Relaxed structures: Lu3Pt on amorphous HfSiO4

The learned potential PET-MAD made the oxide and the electrode by melting and quenching. DFT then relaxed the atoms toward forces of 0.1 eV/Å.

A periodic stack of oxide and electrode (Hf19Lu35O76Pt12Si19), relaxed in r2SCAN:
161
Lattice="10.5 0 0 0 10.5 0 0 0 25.9266" pbc="T T T"
Si 10.466 1.263 0.02
O 1.469 0.639 0.27
O 7.025 2.243 0.252
O 6.222 9.29 0.29
O 2.236 8.5 0.591
O 4.434 6.379 0.744
Si 7.265 8.178 0.823
Hf 5.947 0.684 0.945
Hf 0.141 7.732 1.108
O 8.768 8.784 1.145
O 9.678 1.151 1.415
O 3.949 0.785 1.465
O 6.338 4.734 1.578
O 0.747 5.928 1.682
O 3.741 4.009 1.804
Si 4.799 5.264 1.8
Hf 2.308 10.036 1.913
Hf 7.489 3.263 2.134
O 7.292 0.318 2.344
O 6.756 7.612 2.285
O 9.325 4.081 2.372
O 0.469 9.303 2.423
O 5.737 2.202 2.586
O 9.157 6.667 2.625
Hf 3.869 2.361 2.788
Si 10.213 5.363 2.815
Hf 9.1 10.27 2.816
O 3.4 8.924 3.159
O 4.649 5.892 3.281
Si 7.863 7.287 3.41
O 2.279 1.004 3.493
O 7.225 3.667 4.14
O 8.379 8.65 4.102
O 0.29 5.458 4.313
O 7.357 6.295 4.576
O 9.395 0.46 4.713
Si 3.408 8.748 4.736
Si 4.323 6.095 4.812
O 3.636 2.461 4.979
Si 2.761 1.08 5.061
Si 6.915 4.84 5.143
O 4.539 7.662 5.206
O 2.901 5.529 5.317
O 1.97 8.28 5.359
O 3.636 10.23 5.455
O 5.327 5.035 5.599
Hf 1.098 6.466 5.949
O 1.558 1.062 6.114
Lu 8.705 9.159 6.211
Hf 10.05 1.47 6.294
O 9.933 3.432 6.561
O 7.565 4.638 6.629
O 9.768 6.109 6.843
Lu 3.544 3.962 6.881
Si 9.131 4.655 7.162
Lu 1.673 9.522 7.32
Lu 6.39 0.877 8.264
Pt 2.048 6.898 8.506
Lu 6.472 4.699 8.806
O 8.853 4.751 8.776
Lu 4.551 7.803 8.98
Lu 9.482 10.438 9.006
Lu 9.874 6.914 9.053
Pt 4.522 2.712 9.267
Lu 1.861 1.897 10.158
Lu 3.341 5.038 10.182
Lu 7.213 8.63 10.429
Lu 9.077 3.364 10.497
Lu 1.658 8.848 10.745
Pt 7.461 0.997 10.873
Lu 4.617 0.243 10.988
Pt 5.878 6.086 11.004
Pt 9.665 8.23 11.775
Lu 5.958 3.223 11.945
Lu 10.002 0.594 12.207
Pt 0.526 3.209 12.382
Lu 0.757 5.964 12.383
Pt 2.26 0.477 12.621
Lu 4.103 7.504 12.595
Lu 7.867 6.573 13.036
Lu 3.048 3.581 13.33
Lu 7.296 10.264 13.442
Lu 8.611 3.169 14.095
Lu 0.866 8.842 14.334
Lu 4.275 0.441 14.473
Pt 5.844 8.256 14.545
Pt 2.469 6.161 14.72
Lu 5.47 5.343 14.868
Lu 1.01 1.744 15.127
Pt 6.132 2.554 15.21
Lu 10.476 5.483 15.716
Lu 3.684 8.09 16.304
Lu 8.341 0.861 16.402
Pt 2.511 0.044 16.622
Lu 7.565 7.947 16.558
Pt 10.103 3.054 16.963
Lu 2.892 4.491 17.047
Lu 7.468 3.795 17.419
O 7.217 5.927 17.531
Lu 4.959 1.503 17.585
Lu 0.151 9.491 17.824
Lu 1.706 1.899 18.624
O 6.511 8.049 18.683
Si 6.909 6.502 19.037
O 6.272 2.894 19.328
O 2.831 5.021 19.333
O 5.286 0.131 19.495
O 0.229 0.527 19.497
Hf 7.158 9.845 19.505
O 0.335 5.777 19.733
O 8.394 6.551 19.719
O 0.058 8.388 19.731
O 5.817 5.595 19.794
Hf 4.587 4.001 19.924
Si 9.873 6.971 20.188
Si 1.585 5.013 20.415
O 7.884 1.068 20.46
O 1.19 3.383 20.52
O 2.946 9.7 20.521
O 3.54 1.764 20.596
Si 4.155 0.247 20.678
Si 7.216 2.563 20.656
O 8.559 3.453 20.68
Hf 9.926 1.942 20.878
O 7.758 8.767 21.057
Hf 1.053 9.838 21.07
O 3.688 3.962 21.736
O 9.748 7.168 21.841
O 1.816 5.731 21.864
O 6.314 2.724 21.987
O 9.838 0.152 22.058
O 4.896 10.488 22.137
Hf 2.153 2.423 22.217
Si 8.286 7.882 22.277
O 7.411 6.621 22.709
O 10.459 2.832 22.764
O 1.178 8.787 22.775
O 2.672 0.685 23.29
Hf 0.964 6.769 23.502
O 8.559 8.874 23.532
Si 9.066 10.409 23.466
Si 4.218 0.201 23.605
O 7.917 0.977 23.634
Hf 3.737 4.719 23.574
O 4.978 6.553 23.904
Hf 6.678 2.438 24.029
O 2.565 3.255 23.972
Si 9.849 3.691 24.05
O 8.175 3.916 24.088
O 10.376 5.189 24.118
Hf 6.802 5.752 24.312
O 5.51 4.108 24.352
O 3.825 9.379 24.457
O 5.161 1.107 24.565
O 2.502 5.954 24.57
Hf 1.662 9.514 24.577
O 10.109 0.134 24.729
O 0.192 7.884 25.084
Hf 3.682 7.455 25.189
O 10.232 2.736 25.336
O 7.415 6.932 25.724

A periodic stack of oxide and electrode (Hf19Lu35O76Pt12Si19), relaxed in r2SCAN:
161
Lattice="10.5 0 0 0 10.5 0 0 0 26.3997" pbc="T T T"
O 2.811 10.31 0.103
O 3.756 2.642 0.39
O 5.356 0.55 0.454
Si 2.953 4.106 0.505
O 8.926 0.781 0.583
Hf 5.639 9.05 0.686
O 7.52 8.796 0.764
Hf 1.429 9.369 1.059
O 9.981 3.167 1.24
Hf 8.782 7.404 1.307
Si 9.853 1.589 1.57
O 6.136 3.788 1.698
O 9.72 5.562 1.663
O 0.756 0.782 1.839
Hf 5.242 2.048 1.798
O 7.166 6.329 1.897
O 2.895 4.358 2.11
O 4.836 8.439 2.352
O 10.13 8.543 2.481
Si 6.658 5.001 2.646
O 2.599 9.616 2.928
O 3.848 1.725 3.13
O 9.114 1.81 3.082
Hf 9.823 4.165 3.141
O 6.476 1.249 3.339
Si 2.113 4.299 3.503
O 1.181 2.932 3.565
O 7.85 4.388 3.588
Si 3.931 8.882 3.603
O 0.975 5.428 3.686
O 5.445 5.354 3.693
Hf 1.874 0.973 3.786
Si 7.972 1.013 3.983
Si 9.867 9.139 4.013
O 8.395 9.922 4.011
O 3.387 7.64 4.522
O 0.447 10.241 4.458
O 4.764 9.844 4.587
O 3.19 4.303 4.69
Si 4.727 4.694 4.964
Hf 4.802 1.273 5.052
O 9.745 7.865 5.058
O 9.766 4.389 5.232
O 2.895 1.215 5.444
O 7.904 1.655 5.468
O 5.491 3.386 5.539
Hf 0.072 6.098 5.914
Si 3.435 7.074 6.03
Lu 7.861 3.922 6.082
O 4.601 5.873 6.105
O 1.992 6.531 6.508
O 5.374 1.004 6.989
Lu 8.474 8.236 6.969
O 4.004 7.984 7.232
Lu 7.561 0.793 7.518
Lu 5.685 6.576 8.107
Lu 4.48 9.87 8.231
Lu 4.985 2.843 8.306
Lu 0.101 2.615 8.811
Pt 7.802 3.223 8.822
Lu 9.053 5.816 8.922
Lu 1.97 7.021 8.895
Pt 6.973 8.812 9.273
Si 2.739 1.531 9.452
Lu 10.231 9.283 9.771
Pt 2.604 9.532 10.224
Lu 8.096 1.058 10.691
Lu 2.814 4.181 10.839
Lu 6.397 4.48 10.97
Pt 0.565 5.927 11.055
Lu 4.913 8.042 11.169
Lu 4.76 1.145 11.372
Lu 9.601 3.785 11.752
Lu 1.326 1.116 11.916
Lu 8.716 7.236 12.159
Lu 1.649 8.089 12.379
Pt 9.747 9.855 12.546
Pt 6.95 2.431 12.778
Lu 6.908 9.806 13.421
Lu 1.329 5.129 14.001
Lu 4.555 3.244 14.118
Lu 9.062 1.531 14.298
Lu 3.701 10.066 14.421
Lu 7.741 4.724 14.497
Lu 4.854 6.73 14.757
Pt 7.572 7.509 14.964
Lu 10.166 8.671 15.071
Pt 2.189 7.513 15.229
Pt 6.07 1.141 15.366
Lu 1.636 2.146 15.784
Pt 9.983 3.845 15.757
Pt 3.166 4.463 16.198
Pt 5.993 4.526 16.726
Lu 6.277 9.283 16.692
Lu 7.948 2.58 17.201
Lu 1.036 5.649 17.389
Lu 2.596 9.021 17.392
Lu 4.638 2.266 17.532
Lu 8.022 6.111 17.502
Lu 4.364 6.152 18.232
O 1.152 8.978 18.99
O 0.606 1.125 19.325
O 10.453 6.205 19.508
O 8.148 5.092 19.608
O 4.826 2.575 19.752
O 10.344 3.596 19.95
Hf 6.419 3.969 20.009
Si 0.551 10.147 19.976
O 5.063 5.535 20.239
Si 9.621 5.021 20.282
O 9.543 9.675 20.305
Si 0.709 2.328 20.431
O 2.278 2.712 20.503
Hf 1.188 7.544 20.596
Si 3.78 2.292 20.957
O 3.095 8.026 21.078
O 1.455 9.817 21.317
O 3.84 0.793 21.527
Hf 3.782 6.214 21.604
O 0.207 1.639 21.807
O 7.211 3.592 21.78
O 1.714 5.872 21.811
O 7.471 7.739 21.785
O 9.678 5.207 21.917
O 4.153 3.495 22.033
Hf 8.807 9.166 22.053
O 7.34 0.032 22.409
O 10.417 7.826 22.378
Hf 3.221 9.59 22.445
O 4.88 7.731 22.661
Si 0.573 5.247 22.809
Si 6.461 7.517 23.03
O 0.987 3.767 23.173
Hf 1.079 1.868 23.57
Si 4.095 3.784 23.65
Hf 7.282 4.193 23.64
O 3.692 5.378 23.613
O 6.68 6.026 23.602
O 2.298 8.155 23.805
O 2.398 0.327 23.879
Si 6.732 10.281 23.87
O 9.556 9.632 23.955
O 5.129 0.122 24.062
O 6.862 8.65 24.136
O 3.067 2.687 24.28
O 5.546 3.461 24.298
O 0.515 5.962 24.274
Hf 0.32 8.056 24.512
O 10.247 1.456 24.885
O 8.773 4.14 24.94
O 7.675 0.464 24.988
Hf 3.284 6.892 25.193
Hf 3.814 1.018 25.34
Si 9.29 0.209 25.404
O 4.724 8.005 25.737
O 9.513 6.943 25.923
Hf 10.146 4.887 26.118
O 10.424 9.536 26.097
O 1.493 4.131 26.23
O 3.798 5.308 26.278
O 1.752 7.651 26.343

A periodic stack of oxide and electrode (Hf19Lu35O76Pt12Si19), relaxed in r2SCAN:
161
Lattice="10.5 0 0 0 10.5 0 0 0 25.2329" pbc="T T T"
O 3.953 5.765 0.163
Hf 1.165 2.855 0.34
O 5.627 9.996 0.301
O 9.805 2.374 0.406
Hf 0.02 6.21 0.352
O 1.469 7.57 0.632
O 8.163 9.584 0.697
Si 2.25 8.972 0.806
O 9.141 6.973 1.508
O 5.973 7.49 1.483
Si 5.285 9.013 1.542
O 3.687 8.751 1.602
O 7.475 2.975 1.663
O 1.31 9.971 1.72
O 0.409 4.748 1.816
O 2.343 2.481 1.91
Hf 4.808 5.87 1.861
O 4.83 3.686 2.298
Hf 8.131 8.377 2.315
O 4.642 1.224 2.702
Si 3.686 2.488 2.735
Si 6.444 3.384 2.778
O 6.26 9.516 2.771
O 6.625 5.053 3.034
Si 0.474 10.193 3.086
O 10.361 1.162 3.315
O 3.554 6.241 3.291
O 9.683 9.185 3.317
Si 0.163 4.96 3.391
O 9.107 4.993 3.829
O 0.954 6.307 3.892
O 6.654 2.44 4.081
O 7.685 7.286 4.078
Hf 5.702 0.393 4.214
Si 7.689 5.685 4.169
O 3.322 2.831 4.302
O 0.759 3.701 4.255
O 4.105 9.656 4.318
O 1.367 9.724 4.385
Si 2.473 6.379 4.502
Hf 8.932 1.689 4.62
O 7.711 0.08 4.946
Si 2.119 3.56 5.133
Si 2.789 9.345 5.133
O 2.669 7.721 5.372
O 2.604 5.08 5.488
O 7.125 5.21 5.611
Lu 9.551 9.3 5.659
O 5.3 0.684 6.154
O 8.949 2.913 6.183
O 1.897 2.638 6.436
O 2.756 10.176 6.532
Hf 3.706 1.633 7.037
Lu 7.225 6.955 7.005
Hf 7.163 3.607 7.066
O 5.175 3.089 7.285
Lu 6.922 0.06 7.405
Lu 10.395 1.955 7.625
Lu 10.419 5.823 8.12
Lu 2.183 9.394 8.483
Pt 6.573 8.393 9.169
Lu 9.364 8.637 9.273
Lu 5.132 3.145 9.506
Pt 2.929 1.374 9.572
Lu 7.655 5.357 9.69
Pt 9.845 3.627 9.948
Lu 4.348 6.826 9.994
Pt 1.451 7.135 9.994
Lu 8.021 1.619 10.192
Lu 1.974 4.053 10.186
Lu 5.009 10.262 10.398
Lu 0.592 0.794 10.933
Pt 4.155 4.659 11.779
Lu 10.153 5.983 11.808
Lu 7.249 7.963 11.841
Lu 6.669 3.795 12.346
Lu 2.352 8.672 12.267
Lu 3.583 1.923 12.469
Pt 4.992 9.212 12.916
Lu 9.994 2.717 13.412
Lu 6.906 0.719 13.467
Pt 1.277 0.389 13.644
Lu 5.089 6.62 13.808
Lu 9.698 8.992 13.811
Lu 2.278 4.778 13.938
Pt 0.024 6.325 14.671
Lu 7.939 5.388 14.991
Lu 3.782 0.029 15.056
Pt 7.17 8.311 15.075
Lu 5.263 2.979 15.303
Pt 2.302 2.505 15.534
Pt 8.284 2.429 15.639
Lu 2.25 7.466 15.851
Pt 4.184 5.408 16.017
Lu 0.199 0.704 16.174
Lu 0.112 4.138 16.532
Lu 7.056 0.106 16.633
Lu 9.289 7.711 16.848
Lu 6.027 6.837 17.412
O 0.084 9.385 17.656
Lu 3.274 3.722 17.935
Lu 7.256 3.507 17.994
Si 1.242 6.544 18.34
O 1.25 4.798 18.491
O 10.082 6.721 18.638
O 7.554 7.767 18.842
O 6.032 10.049 18.801
O 8.581 10.22 18.938
O 3.266 0.23 19.18
Si 10.2 9.846 19.164
O 0.628 0.659 19.417
O 6.633 5.147 19.444
Si 7.379 9.252 19.462
O 4.337 8.294 19.59
O 2.266 2.703 19.658
Hf 8.597 5.802 19.664
Si 4.584 9.891 19.652
Si 2.105 1.125 19.892
O 8.696 3.647 19.923
O 1.739 6.787 19.995
O 3.553 5.018 20.178
O 10.254 8.848 20.435
Hf 1.592 4.588 20.617
Hf 5.376 4.225 20.76
O 7.164 9.31 21.04
Hf 3.647 7.116 21.082
O 6.129 2.436 21.175
O 10.273 5.573 21.161
O 4.828 10.409 21.171
Si 8.947 2.772 21.297
O 8.081 6.765 21.347
O 8.437 1.258 21.389
O 0.101 2.676 21.421
O 2.147 0.957 21.575
O 5.385 6.205 21.578
Hf 0.608 7.53 21.674
O 2.242 8.716 21.774
Hf 6.635 0.735 22.087
O 2.152 3.554 22.297
O 2.259 6.113 22.321
Si 1.328 2.171 22.402
Hf 6.564 7.671 22.363
O 8.438 3.626 22.62
O 4.52 8.239 22.717
O 4.601 3.955 22.774
Hf 3.474 9.937 22.87
Hf 8.817 5.645 22.985
O 4.769 1.189 23.333
O 10.249 6.992 23.512
O 6.929 9.357 23.462
Hf 3.043 4.925 23.823
O 1.122 1.684 23.877
Si 4.752 2.732 23.911
O 7.501 1.102 24.159
O 2.62 9.657 24.617
O 3.348 3.045 24.701
O 6.054 3.182 24.706
O 1.234 4.671 24.667
O 8.865 4.971 24.863
Si 7.13 10.158 24.855
Hf 8.074 3.04 24.984

A periodic stack of oxide and electrode (Hf19Lu35O76Pt12Si19), relaxed in r2SCAN:
161
Lattice="10.5 0 0 0 10.5 0 0 0 25.5266" pbc="T T T"
Hf 4.159 2.12 0.15
O 8.596 2.28 0.143
Si 10.192 2.118 0.196
O 3.235 0.057 0.331
O 0.139 0.548 0.258
O 9.046 6.638 0.377
O 6.006 2.412 0.688
O 1.209 5.215 0.974
Si 7.471 2.916 1.115
Hf 0.285 6.96 1.091
O 9.435 8.944 1.137
O 7.614 4.494 1.227
O 6.442 7.52 1.41
O 1.377 9.052 1.525
Si 0.019 10.059 1.538
O 0.231 2.773 1.589
Si 2.906 9.739 1.737
O 3.224 2.421 1.794
O 3.398 5.465 1.999
O 3.98 8.602 2.015
Hf 7.922 6.199 2.181
Hf 1.972 3.736 2.382
O 7.888 2.194 2.583
O 10.279 0.325 2.902
O 9.865 6.521 2.858
O 6.461 10.364 2.89
O 2.782 0.171 3.03
Hf 5.499 8.558 3.302
Si 6.958 1.217 3.568
Hf 10.055 2.19 3.6
Si 3.423 5.909 3.588
O 7.526 7.807 3.738
O 0.356 4.148 3.831
O 7.444 5.045 3.775
O 1.973 6.628 3.952
O 4.72 6.755 3.972
O 3.148 4.368 4.166
O 5.886 2.107 4.335
Si 3.192 0.042 4.612
O 8.189 0.952 4.704
Hf 0.273 5.92 4.715
O 4.504 9.6 4.692
O 3.465 1.556 5.245
Si 8.037 7.795 5.271
Si 7.491 4.951 5.356
O 1.899 9.978 5.399
O 0.172 2.042 5.485
Hf 1.946 3.152 5.45
O 9.589 7.438 5.642
O 9.008 4.587 5.796
O 7.191 6.535 5.936
O 7.575 9.185 5.959
Si 7.877 0.28 6.177
Hf 5.163 2.439 6.174
O 6.333 4.183 6.218
O 1.135 4.949 6.38
Hf 0.763 0.391 6.701
O 6.499 0.887 6.8
O 3.544 3.526 6.929
O 9.142 0.489 7.15
Lu 10.005 3.783 7.578
Lu 6.167 6.014 7.816
Lu 10.01 7.352 8.033
Lu 2.703 5.364 8.168
Lu 2.664 2.062 8.451
Lu 5.672 10.017 8.475
Lu 2.296 9.22 9.22
Lu 9.506 10.387 9.334
Pt 8.142 5.281 9.452
Pt 4.432 7.425 9.456
Lu 7.89 2.785 10.463
Pt 2.676 3.991 10.636
Lu 0.061 5.25 10.639
Lu 7.896 7.803 10.552
Pt 7.046 0.226 10.782
Lu 5.299 5.099 10.84
Pt 0.334 8.164 10.823
Lu 4.453 1.641 10.905
Lu 0.865 2.042 11.286
Lu 2.711 6.706 11.803
Lu 5.222 8.968 11.831
Lu 1.977 9.78 12.603
Pt 9.298 2.669 13.03
Lu 7.817 5.099 12.994
Lu 8.97 10.434 12.957
Pt 7.391 7.973 13.298
Lu 6.496 1.902 13.406
Lu 10.09 7.624 13.44
Lu 3.664 3.579 13.604
Lu 0.532 4.701 14.087
Lu 5.239 6.63 14.346
Lu 0.979 1.42 14.795
Lu 4.523 9.829 15.141
Pt 6.053 4.038 15.184
Pt 8.818 6.033 15.478
Lu 8.624 3.101 15.783
Pt 1.917 3.632 16.098
Lu 8.085 8.683 16.278
Lu 1.154 8.768 16.308
Lu 3.182 6.014 16.72
Pt 2.671 0.453 16.765
Pt 5.449 7.806 16.788
Lu 4.418 2.559 16.911
Lu 6.83 5.537 17.419
Lu 0.034 5.477 17.488
O 9.962 8.797 17.678
Lu 0.852 2.053 18.192
Lu 3.853 9.196 18.547
Si 1.995 6.989 18.949
O 8.114 9.883 18.901
O 6.354 1.276 19.064
O 4.451 3.016 19.084
Si 9.707 9.575 19.057
O 0.178 0.335 19.427
O 0.562 6.213 19.587
O 1.521 3.393 19.707
O 2.133 8.514 19.836
Si 6.945 10.483 19.835
Si 5.773 2.548 19.91
O 5.728 9.348 20.005
O 6.898 3.694 20.12
O 9.988 8.768 20.467
O 2.758 0.764 20.761
Hf 3.134 2.805 20.826
Hf 0.415 4.655 20.922
Hf 1.333 10.037 21.063
O 3.699 4.697 21.211
O 4.791 7.2 21.243
O 7.437 0.367 21.301
O 5.152 2.093 21.349
Si 5.84 8.415 21.402
O 8.974 5.536 21.546
O 7.366 7.95 21.526
Hf 9.274 7.477 21.795
O 9.697 3.187 21.917
Hf 7.55 4.132 21.944
Si 4.512 5.785 22.031
O 1.662 3.226 22.236
O 0.831 6.55 22.235
O 0.475 0.791 22.413
O 5.95 5.215 22.491
O 5.287 9.44 22.551
Si 0.352 2.362 22.752
O 2.276 8.795 22.84
Hf 6.495 0.918 22.994
O 7.268 2.677 23.191
O 3.375 6.288 23.218
Si 1.947 7.19 23.201
O 9.601 8.342 23.499
O 4.613 1.019 23.929
Hf 3.828 9.67 23.971
O 0.293 2.68 24.346
O 7.443 10.315 24.333
O 6.909 7.44 24.383
O 1.671 7.073 24.814
O 3.305 3.688 24.863
Hf 8.338 8.673 24.917
O 4.569 8.288 25.034
Hf 3.102 5.511 25.454
O 5.049 5.795 25.453
Si 5.74 7.221 25.458

A periodic stack of oxide and electrode (Hf19Lu35O76Pt12Si19), relaxed in r2SCAN:
161
Lattice="10.5 0 0 0 10.5 0 0 0 26.1591" pbc="T T T"
O 3.727 0.826 0.041
Hf 8.275 6.295 0.159
O 1.335 9.954 0.3
O 4.382 8.472 0.444
O 10.081 2.949 0.53
O 6.933 4.907 0.529
Si 5.748 3.914 0.931
O 4.292 4.696 1.137
O 9.38 0.002 1.375
Hf 0.859 6.628 1.526
O 7.422 7.538 1.687
O 2.979 6.603 1.782
Si 1.585 9.893 1.921
O 9.398 5.901 1.956
Si 4.548 9.014 2.023
Hf 7.707 9.457 2.015
Hf 9.878 1.833 2.089
O 1.676 4.478 2.112
O 5.838 10.003 2.109
Si 3.165 5.045 2.299
O 3.131 9.728 2.327
O 6.026 3.261 2.362
O 0.68 8.617 2.394
O 1.05 0.741 2.699
O 8.063 1.733 2.958
O 4.854 7.799 3.034
Si 7.158 2.99 3.496
Hf 0.03 4.861 3.505
Hf 7.894 6.467 3.54
O 8.112 4.326 3.647
O 1.133 6.601 3.615
O 0.073 2.78 3.716
O 8.7 8.531 3.678
O 3.667 4.78 3.811
Hf 0.083 8.04 4.4
Hf 1.132 1.39 4.847
O 6.308 2.643 4.822
O 1.371 9.67 4.807
O 9.462 6.24 4.875
O 6.498 6.528 4.883
Hf 4.853 7.589 4.995
O 4.511 9.573 5.074
O 2.916 1.842 5.256
O 1.348 4.641 5.304
Si 2.908 5.068 5.267
O 3.242 6.616 5.575
Hf 4.74 2.306 5.934
O 3.783 4.178 6.357
Lu 9.817 4.448 6.448
Si 1.38 9.515 6.467
O 0.55 0.402 6.643
O 0.597 8.085 6.552
Si 4.408 9.71 6.678
O 5.096 0.627 7.071
O 5.118 8.31 7.128
O 2.832 9.642 7.155
Lu 5.573 4.652 7.848
Lu 9.909 1.465 8.035
Pt 7.879 3.459 8.339
Lu 2.479 3.733 8.475
Lu 0.765 7.139 8.628
Lu 5.997 1.501 8.91
Pt 10.462 4.53 9.077
Lu 5.206 7.634 9.214
Lu 8.138 5.857 9.793
Pt 0.052 9.669 10.042
Pt 2.978 6.165 10.094
Pt 1.111 1.886 10.158
Lu 2.615 9.133 10.467
Lu 7.995 9.707 10.614
Lu 8.868 2.64 10.822
Pt 5.245 9.97 10.851
Lu 3.615 1.847 11.074
Lu 5.26 4.687 11.168
Lu 1.201 4.344 11.585
Lu 10.319 7.645 11.99
Lu 6.385 7.666 12.512
Lu 0.675 0.463 12.621
Lu 6.391 1.402 12.734
Lu 3.035 6.612 13.022
Lu 8.31 4.758 13.302
Lu 3.913 9.883 13.435
Pt 8.956 1.89 13.521
Lu 3.801 2.959 14.091
Pt 1.385 8.702 14.082
Lu 8.291 9.674 14.368
Lu 0.567 2.943 14.96
Pt 5.742 8.543 15.124
Lu 10.292 6.749 15.188
Lu 5.623 5.758 15.298
Pt 2.48 0.71 15.511
Lu 7.893 2.39 15.964
Lu 2.551 5.089 16.13
Lu 5.227 0.559 16.196
Lu 3.208 8.283 16.235
Pt 8.275 5.159 16.256
Pt 4.981 3.276 16.512
Lu 0.153 10.076 16.538
Lu 7.596 7.782 17.077
Lu 2.581 2.378 17.772
Lu 10.397 4.526 17.878
Lu 6.604 4.356 18.319
O 10.126 9.866 18.813
Hf 3.479 5.274 19.16
O 8.053 7.909 19.221
O 5.436 5.948 19.334
Si 9.426 8.665 19.704
O 2.01 1.442 19.797
O 3.675 3.345 19.852
Hf 0.033 1.036 19.991
O 9.402 2.662 20.208
O 0.072 7.641 20.16
O 7.673 4.84 20.321
O 2.176 6.107 20.342
O 10.274 5.053 20.523
Si 3.215 2.066 20.745
Hf 6.751 6.649 20.694
Si 9.018 4.08 20.891
Si 0.71 6.366 20.932
O 4.388 0.973 20.996
O 8.978 9.64 20.981
O 6.438 9.162 21.484
O 0.494 0.524 21.839
O 8.231 7.323 21.941
Si 7.963 8.896 22.024
O 2.609 2.46 22.174
O 5.523 6.283 22.159
O 7.025 1.713 22.279
Hf 5.632 0.363 22.354
O 8.679 3.831 22.464
O 0.715 6.542 22.523
O 3.48 4.768 22.871
Si 7.371 3.042 23.153
O 6.046 3.965 23.212
Si 0.817 0.061 23.331
Si 5.005 5.229 23.255
Si 2.533 3.541 23.366
O 7.99 9.511 23.538
O 0.983 3.818 23.632
O 2.397 10.478 23.615
O 0.242 9.064 23.846
O 4.798 1.19 23.959
O 5.504 9.313 24.197
O 10.457 0.957 24.445
Hf 0.714 7.044 24.402
O 8.048 2.722 24.568
O 4.876 5.811 24.749
O 2.651 7.914 24.657
Si 6.994 8.886 24.728
O 3.143 3.032 24.787
Hf 9.91 3.408 24.79
O 9.589 5.384 25.018
O 7.243 7.335 24.955
Hf 3.608 9.761 24.991
Si 4.292 2.012 25.269
Hf 9.913 9.845 25.666
O 1.673 5.903 25.802
Hf 3.576 6.636 25.95
O 5.501 2.8 25.967
O 10.03 7.773 26.028
O 7.707 9.644 26.003
